Relaxed structures from a DFT study of a vacancy of O next to interstitial H in HfO2 (P21/c); on the O site with 4 Hf at a mean 2.20 Å

They can include metastable forms, forms that only their symmetry keeps from distorting, and reference structures, such as a clean host or a free molecule. Many lattices were held, and may come from another functional. Learned potentials proposed many of the starting structures, and made any amorphous part.

A supercell with the defect (1 H, 48 Hf and 95 O atoms, charge -2, net moment 1 μB), relaxed in HSE06:
144
Lattice="-4.2489 10.3633 -5.2169 4.2489 10.3633 5.2169 11.0918 -5.1816 -5.2374" pbc="T T T"
Hf 7.646 5.325 -9.076
O 6.126 6.51 -7.95
O 6.659 3.841 -7.758
O 6.652 9.03 -7.721
O 8.507 0.897 -7.061
O 8.461 6.05 -7.065
O 3.351 6.054 -7.014
O 8.487 11.228 -7.047
Hf 5.083 4.968 -6.783
Hf 5.084 10.157 -6.749
Hf 7.305 2.373 -6.342
Hf 7.312 7.528 -6.343
Hf 2.187 7.556 -6.304
O 8.974 -1.651 -6.004
O 3.899 3.475 -6.016
O 9.019 3.473 -6.039
O -1.176 8.63 -6.048
O 3.906 8.648 -6.026
O 9.027 8.634 -6.039
O 5.739 1.269 -5.355
O 10.848 1.282 -5.356
O 10.855 6.434 -5.357
O 10.701 -3.732 -5.34
O 0.628 6.428 -5.333
O 5.736 6.441 -5.341
O 0.63 11.617 -5.341
O 5.716 11.629 -5.345
O 10.853 11.576 -5.349
O 6.216 3.929 -5.128
O 1.117 9.107 -5.106
O 6.216 9.114 -5.116
O 8.041 12.07 -4.457
O 8.052 1.726 -4.444
O 2.933 6.901 -4.416
O 8.05 6.889 -4.44
O -2.201 12.11 -4.409
O 2.933 12.086 -4.422
Hf 4.648 2.809 -4.154
Hf 9.772 2.817 -4.155
Hf 9.774 7.972 -4.154
Hf 9.823 13.244 -4.209
Hf 9.759 -2.355 -4.125
Hf -0.467 7.997 -4.14
Hf 4.657 7.991 -4.147
Hf -0.494 13.168 -4.142
Hf 4.653 13.173 -4.146
Hf 6.88 0.23 -3.713
Hf 11.989 0.225 -3.717
Hf 1.755 5.395 -3.689
Hf 6.869 5.399 -3.709
Hf 12.035 5.378 -3.67
Hf 1.756 10.582 -3.699
Hf 6.894 10.594 -3.723
Hf 11.986 10.588 -3.714
Hf 6.874 15.762 -3.691
O 8.582 -0.833 -3.402
O 3.469 4.303 -3.409
O 8.58 4.305 -3.421
O -1.655 9.48 -3.447
O 3.474 9.491 -3.416
O 8.594 9.478 -3.429
O 8.52 14.65 -3.378
O 3.469 14.67 -3.417
O 5.333 1.342 -2.746
O 10.425 1.337 -2.741
O 0.2 6.52 -2.725
O 5.305 6.516 -2.734
O 10.425 6.506 -2.74
O 0.193 11.697 -2.732
O 5.31 11.696 -2.736
O 10.442 11.688 -2.732
O 5.291 16.884 -2.724
O 5.799 -1.334 -2.509
O 0.67 3.834 -2.483
O 10.891 3.847 -2.508
O 5.781 3.853 -2.505
O 0.663 9.037 -2.502
O 5.781 9.023 -2.504
O 10.902 9.019 -2.514
O 0.67 14.201 -2.494
O 5.762 14.209 -2.498
O 2.642 0.974 -1.922
O 7.616 0.886 -1.81
O 2.503 6.066 -1.812
O 7.616 6.058 -1.826
O 12.741 6.055 -1.794
O 2.507 11.236 -1.817
O 7.624 11.238 -1.837
O 2.478 16.376 -1.799
Hf 4.233 -0.216 -1.552
Hf -0.939 10.165 -1.555
Hf 9.344 10.151 -1.553
Hf -0.885 4.958 -1.513
Hf 4.205 4.959 -1.522
Hf 9.338 4.968 -1.541
Hf 4.224 10.145 -1.534
Hf -0.89 15.321 -1.517
Hf 4.204 15.324 -1.524
Hf 1.326 2.29 -1.057
Hf 6.438 2.381 -1.091
Hf 11.585 2.373 -1.084
Hf 11.577 7.546 -1.093
Hf 1.32 7.573 -1.083
Hf 6.439 7.554 -1.091
Hf 1.325 12.728 -1.078
Hf 6.449 12.737 -1.103
Hf 1.32 17.933 -1.084
O 3.028 3.479 -0.793
O 8.147 3.476 -0.807
O 13.278 3.455 -0.834
O 8.153 8.646 -0.819
O 3.041 8.658 -0.798
O 3.049 13.81 -0.792
H 1.087 -0.138 -0.544
O 4.876 6.434 -0.122
O 9.977 6.443 -0.135
O 4.882 11.617 -0.122
O 5.348 3.923 0.109
O 10.458 3.934 0.102
O 0.233 3.973 0.122
O 0.245 9.109 0.121
O 5.356 9.105 0.103
O 10.452 9.126 0.098
O 0.251 14.265 0.121
O 5.354 14.28 0.119
O 7.205 12.064 0.745
O 2.072 6.902 0.792
O 7.184 6.896 0.795
O 12.254 6.941 0.823
O 2.085 12.065 0.805
O 2.089 17.251 0.788
Hf 3.782 8.005 1.102
Hf 8.908 7.986 1.063
Hf 3.797 13.162 1.101
Hf 6.001 5.395 1.524
Hf 6.024 10.583 1.518
O 2.615 4.322 1.806
O 2.626 9.469 1.843
O 7.738 9.48 1.787
O 2.611 14.655 1.818
O 4.436 6.514 2.491
O 4.483 11.683 2.5
O 4.963 9.011 2.712
Hf 3.463 10.148 3.836
